Relaxed structures: Pnma LaScO3(001) on Pm-3m KZnF3(110)

1 cell of LaScO3(001) on 2 of KZnF3(110), with [100] along [1-10]; the film is strained by −0.2% and −1.4% in the plane and +0.7% along its normal. The learned potential PET-MAD placed the film on the substrate, for up to three pairs of terminations. DFT then relaxed up to 6 Å on each side of the interface, with the rest of the substrate held and the rest of the film rigid, and the same atoms of each slab alone.

The interface (42 F, 14 K, 14 La, 42 O, 14 Sc and 14 Zn atoms), relaxed in r2SCAN+rVV10:
140
Lattice="0 5.7055 0 -8.0688 0 0 0 0 53.76" pbc="T T F"
F -6.051 4.292 7.354
F -2.017 4.292 7.354
K -4.035 5.515 8.431
K -0.001 5.515 8.431
F -4.037 2.564 8.512
F -0.003 2.564 8.512
Zn -6.054 2.871 8.57
Zn -2.019 2.871 8.57
F -6.052 1.279 9.765
F -2.017 1.279 9.765
F -6.055 4.135 10.113
F -2.02 4.135 10.113
F -4.034 0.022 11.36
F 0 0.022 11.36
K -4.035 2.811 11.386
K 0 2.811 11.386
Zn -6.052 5.703 11.356
Zn -2.018 5.703 11.356
F -6.052 1.426 12.791
F -2.017 1.426 12.791
F -6.052 4.279 12.791
F -2.017 4.279 12.791
K -4.034 0 14.217
K 0 0 14.217
Zn -6.052 2.853 14.217
F -4.034 2.853 14.217
Zn -2.017 2.853 14.217
F 0 2.853 14.217
F -6.052 1.426 15.644
F -2.017 1.426 15.644
F -6.052 4.279 15.644
F -2.017 4.279 15.644
Zn -6.052 0 17.07
F -4.034 0 17.07
Zn -2.017 0 17.07
F 0 0 17.07
K -4.034 2.853 17.07
K 0 2.853 17.07
F -6.052 1.426 18.497
F -2.017 1.426 18.497
F -6.052 4.279 18.497
F -2.017 4.279 18.497
K -4.034 0 19.923
K 0 0 19.923
Zn -6.052 2.853 19.923
F -4.034 2.853 19.923
Zn -2.017 2.853 19.923
F 0 2.853 19.923
F -6.052 1.426 21.349
F -2.017 1.426 21.349
F -6.052 4.279 21.349
F -2.017 4.279 21.349
K -4.034 2.822 22.736
F 0 5.675 22.703
Zn -6.065 0 22.778
Zn -2.004 0 22.778
K -8.068 2.847 22.754
F -4.034 5.685 22.784
F -6.158 1.461 24.164
F -1.91 1.461 24.164
F -6.13 4.273 24.231
F -1.938 4.273 24.231
F -4.034 2.686 25.381
K -4.033 5.502 25.448
K -8.068 5.677 25.496
Zn -6.013 2.824 25.688
Zn -2.055 2.824 25.688
F 0 2.662 25.902
F -5.76 1.056 26.869
F -2.308 1.057 26.87
O -5.83 3.722 27.393
O -2.239 3.723 27.394
O 0 5.348 28.13
La -4.035 2.489 28.421
La -0.001 2.898 28.484
Sc -6.079 5.469 28.496
Sc -1.99 5.47 28.496
O -4.034 5.699 28.938
O -6.447 1.514 29.624
O -1.624 1.515 29.625
O -6.405 4.375 30.194
O -1.662 4.376 30.195
O -4.035 2.827 30.736
La -8.067 0.046 31.236
Sc -6.049 2.656 31.317
Sc -2.021 2.658 31.318
La -4.033 5.289 31.353
O -0.001 2.493 31.851
O -5.625 0.981 32.49
O -2.442 0.986 32.494
O -5.628 3.829 32.986
O -2.457 3.84 32.98
O -8.064 5.316 33.593
La -4.037 2.431 34.103
La -8.065 2.885 34.221
Sc -6.048 5.51 34.162
Sc -2.014 5.51 34.16
O -4.036 5.696 34.729
O -6.474 1.485 35.339
O -1.58 1.481 35.344
O -6.47 4.338 35.839
O -1.576 4.33 35.831
O -4.035 2.84 36.449
La -8.062 0.033 36.958
Sc -6.05 2.659 37.016
Sc -2.016 2.658 37.017
La -4.034 5.283 37.074
O -8.065 2.466 37.584
O -5.626 0.977 38.191
O -2.447 0.983 38.196
O -5.628 3.829 38.697
O -2.457 3.84 38.691
O -8.064 5.316 39.304
La -4.037 2.431 39.814
La -8.065 2.885 39.931
Sc -6.048 5.51 39.872
Sc -2.014 5.51 39.87
O -4.036 5.696 40.439
O -6.474 1.485 41.049
O -1.58 1.481 41.054
O -6.506 4.327 41.528
O -1.559 4.325 41.523
O -4.031 2.848 42.159
La -8.066 0.023 42.689
Sc -6.039 2.679 42.729
Sc -2.023 2.68 42.729
La -4.031 5.281 42.755
O -8.066 2.432 43.293
O -5.707 0.906 43.785
O -2.362 0.911 43.789
O -5.697 3.902 44.367
O -2.361 3.908 44.365
O -8.065 5.333 45.411
Sc -5.966 0.046 45.54
Sc -2.095 0.047 45.541
La -8.064 2.82 45.585
La -4.028 2.855 45.772
O -4.03 5.243 46.146
O -6.127 1.853 46.424
O -1.929 1.851 46.427

The strained slab of Pnma LaScO3(001) alone (14 La, 42 O and 14 Sc atoms), relaxed in r2SCAN+rVV10:
70
Lattice="0 5.7055 0 -8.0688 0 0 0 0 32" pbc="T T F"
O -5.978 3.455 6.585
O -2.091 3.455 6.586
O 0 0.057 6.891
La 0 2.465 7.251
La -4.035 2.478 7.43
Sc -6.129 5.268 7.463
Sc -1.939 5.268 7.464
O -4.034 5.645 7.614
O -6.357 1.396 8.636
O -1.713 1.395 8.637
O -6.4 4.389 9.213
O -1.666 4.388 9.213
O -4.035 2.861 9.724
La -8.067 0.02 10.254
Sc -6.057 2.633 10.283
Sc -2.012 2.634 10.284
La -4.032 5.303 10.302
O 0 2.465 10.829
O -5.606 0.97 11.478
O -2.459 0.974 11.482
O -5.628 3.814 11.968
O -2.457 3.825 11.961
O -8.064 5.301 12.575
La -4.037 2.416 13.085
Sc -6.048 5.495 13.143
Sc -2.014 5.495 13.141
La -8.065 2.869 13.202
O -4.037 5.681 13.71
O -6.474 1.47 14.32
O -1.58 1.466 14.325
O -6.47 4.323 14.821
O -1.576 4.315 14.812
O -4.036 2.824 15.43
La -8.062 0.017 15.939
Sc -6.05 2.643 15.997
Sc -2.016 2.643 15.998
La -4.034 5.268 16.055
O -8.065 2.45 16.565
O -5.626 0.961 17.173
O -2.447 0.967 17.177
O -5.628 3.814 17.678
O -2.457 3.825 17.672
O -8.064 5.301 18.285
La -4.037 2.416 18.795
La -8.065 2.869 18.912
Sc -6.048 5.495 18.854
Sc -2.014 5.495 18.852
O -4.037 5.681 19.42
O -6.474 1.47 20.031
O -1.58 1.466 20.036
O -6.506 4.311 20.509
O -1.559 4.31 20.505
O -4.031 2.833 21.14
La -8.066 0.008 21.67
Sc -6.04 2.664 21.71
Sc -2.023 2.665 21.71
La -4.031 5.266 21.736
O -8.066 2.417 22.274
O -5.707 0.891 22.766
O -2.362 0.896 22.77
O -5.697 3.886 23.348
O -2.361 3.893 23.347
O -8.065 5.318 24.393
Sc -5.966 0.031 24.522
Sc -2.095 0.032 24.522
La -8.064 2.805 24.566
La -4.029 2.84 24.753
O -4.03 5.228 25.128
O -6.127 1.838 25.405
O -1.929 1.836 25.409

The interface (42 F, 14 K, 14 La, 42 O, 14 Sc and 14 Zn atoms), relaxed in r2SCAN+rVV10:
140
Lattice="0 5.7055 0 -8.0688 0 0 0 0 53.76" pbc="T T F"
F -6.051 4.292 7.28
F -2.017 4.292 7.28
F -4.037 2.564 8.439
F -0.003 2.564 8.439
K -4.035 5.515 8.357
K -0.001 5.515 8.357
Zn -6.054 2.871 8.497
Zn -2.019 2.871 8.497
F -6.052 1.279 9.691
F -2.017 1.279 9.691
F -6.055 4.135 10.039
F -2.02 4.135 10.039
F -4.034 0.022 11.286
F 0 0.022 11.286
K -4.035 2.811 11.312
K 0 2.811 11.312
Zn -6.052 5.703 11.282
Zn -2.018 5.703 11.282
F -6.052 1.426 12.717
F -2.017 1.426 12.717
F -6.052 4.279 12.717
F -2.017 4.279 12.717
K -4.034 0 14.143
K 0 0 14.143
Zn -6.052 2.853 14.143
F -4.034 2.853 14.143
Zn -2.017 2.853 14.143
F 0 2.853 14.143
F -6.052 1.426 15.57
F -2.017 1.426 15.57
F -6.052 4.279 15.57
F -2.017 4.279 15.57
Zn -6.052 0 16.996
F -4.034 0 16.996
Zn -2.017 0 16.996
F 0 0 16.996
K -4.034 2.853 16.996
K 0 2.853 16.996
F -6.052 1.426 18.423
F -2.017 1.426 18.423
F -6.052 4.279 18.423
F -2.017 4.279 18.423
K -4.034 0 19.849
K 0 0 19.849
Zn -6.052 2.853 19.849
F -4.034 2.853 19.849
Zn -2.017 2.853 19.849
F 0 2.853 19.849
F -6.052 1.426 21.275
F -2.017 1.426 21.275
F -6.052 4.279 21.275
F -2.017 4.279 21.275
F 0.001 5.685 22.633
Zn -6.061 0.033 22.71
K -4.045 2.848 22.666
K -8.063 2.865 22.686
F -4.032 5.699 22.712
Zn -2.005 5.679 22.696
F -1.933 1.403 24.083
F -6.157 1.535 24.093
F -1.939 4.24 24.173
F -6.109 4.362 24.171
F -4.045 2.824 25.312
K -8.061 0.058 25.428
K -3.986 5.67 25.411
Zn -2.058 2.76 25.585
Zn -6.015 2.943 25.622
F -8.061 2.912 25.793
F -5.787 1.188 26.805
F -2.438 4.288 27.066
O -2.143 1.669 27.157
O -5.824 3.856 27.336
O -0.005 5.4 28.038
Sc -1.959 0.101 28.443
La -4.093 2.644 28.376
La -0.062 2.988 28.409
Sc -6.095 5.598 28.44
O -4.037 0.185 28.895
O -6.466 1.694 29.527
O -1.473 1.532 29.789
O -1.656 4.397 30.004
O -6.353 4.55 30.168
O -4.029 2.941 30.698
La -8.063 0.148 31.209
Sc -6.053 2.802 31.275
Sc -2.008 2.801 31.301
La -4.037 5.438 31.304
O -8.05 2.671 31.845
O -5.638 1.114 32.428
O -2.462 1.136 32.484
O -2.451 3.99 32.946
O -5.622 3.98 32.952
O -8.058 5.467 33.559
La -4.031 2.581 34.069
Sc -6.042 5.66 34.127
Sc -2.008 5.661 34.126
La -8.059 3.035 34.186
O -4.031 0.141 34.694
O -6.468 1.635 35.304
O -1.575 1.631 35.31
O -6.464 4.488 35.805
O -1.57 4.481 35.796
O -4.03 2.99 36.414
La -8.056 0.183 36.923
Sc -6.044 2.809 36.981
Sc -2.01 2.808 36.982
La -4.028 5.434 37.039
O -8.059 2.616 37.549
O -5.62 1.127 38.157
O -2.442 1.133 38.161
O -5.622 3.98 38.662
O -2.451 3.99 38.656
O -8.058 5.467 39.269
La -4.031 2.581 39.779
Sc -6.042 5.66 39.838
Sc -2.008 5.661 39.836
La -8.059 3.035 39.896
O -4.031 0.141 40.404
O -6.468 1.635 41.015
O -1.575 1.631 41.02
O -1.515 4.469 41.449
O -6.467 4.513 41.532
O -4.045 2.943 42.102
La -8.056 0.184 42.665
Sc -6.033 2.847 42.686
Sc -2.022 2.82 42.662
La -4.032 5.517 42.741
O -8.064 2.654 43.219
O -5.764 1.062 43.769
O -2.362 1.268 44.033
O -2.584 4.201 44.049
O -5.667 3.989 44.445
O -8.056 5.506 45.276
Sc -5.965 0.14 45.523
La -7.941 2.923 45.54
Sc -2.089 5.356 45.546
La -3.938 2.636 45.597
O -3.976 0.179 46.018
O -6.142 1.935 46.447
O -1.922 3.535 46.502

The strained slab of Pnma LaScO3(001) alone (14 La, 42 O and 14 Sc atoms), relaxed in r2SCAN+rVV10:
70
Lattice="0 5.7055 0 -8.0688 0 0 0 0 33.6" pbc="T T F"
O -2.092 2.088 7.283
O -5.94 3.699 7.321
O -0.044 5.451 7.774
Sc -1.933 0.269 8.224
La -4.139 2.724 8.247
La -0.076 2.99 8.199
Sc -6.124 5.49 8.242
O -4.034 0.1 8.502
O -6.414 1.632 9.334
O -1.45 1.419 9.737
O -1.7 4.358 9.729
O -6.326 4.552 9.992
O -4.03 2.939 10.574
La -8.053 0.101 11.04
Sc -6.055 2.781 11.095
Sc -2.002 2.805 11.12
La -4.025 5.451 11.094
O -8.047 2.717 11.655
O -5.64 1.101 12.238
O -2.486 1.145 12.322
O -5.622 3.986 12.771
O -2.451 3.996 12.765
O -8.058 5.473 13.378
La -4.031 2.587 13.888
Sc -6.042 5.666 13.947
Sc -2.008 5.667 13.945
La -8.059 3.041 14.005
O -4.031 0.147 14.513
O -6.468 1.641 15.123
O -1.575 1.637 15.129
O -6.464 4.494 15.624
O -1.57 4.487 15.616
O -4.03 2.996 16.234
La -8.056 0.189 16.742
Sc -6.044 2.815 16.8
Sc -2.01 2.815 16.801
La -4.028 5.44 16.858
O -8.059 2.622 17.369
O -5.62 1.133 17.976
O -2.442 1.139 17.98
O -5.622 3.986 18.481
O -2.451 3.996 18.475
O -8.058 5.473 19.088
La -4.031 2.587 19.598
La -8.059 3.041 19.715
Sc -6.042 5.666 19.657
Sc -2.008 5.667 19.655
O -4.031 0.147 20.223
O -6.468 1.641 20.834
O -1.575 1.637 20.839
O -1.515 4.475 21.268
O -6.467 4.519 21.351
O -4.045 2.949 21.921
La -8.056 0.19 22.484
Sc -2.022 2.826 22.482
Sc -6.033 2.853 22.505
La -4.032 5.523 22.56
O -8.064 2.66 23.038
O -5.764 1.068 23.588
O -2.362 1.274 23.852
O -2.584 4.207 23.868
O -5.667 3.995 24.265
O -8.056 5.512 25.095
Sc -5.965 0.146 25.342
La -3.938 2.642 25.416
La -7.941 2.929 25.359
Sc -2.089 5.362 25.366
O -3.976 0.185 25.837
O -6.142 1.941 26.266
O -1.922 3.542 26.321
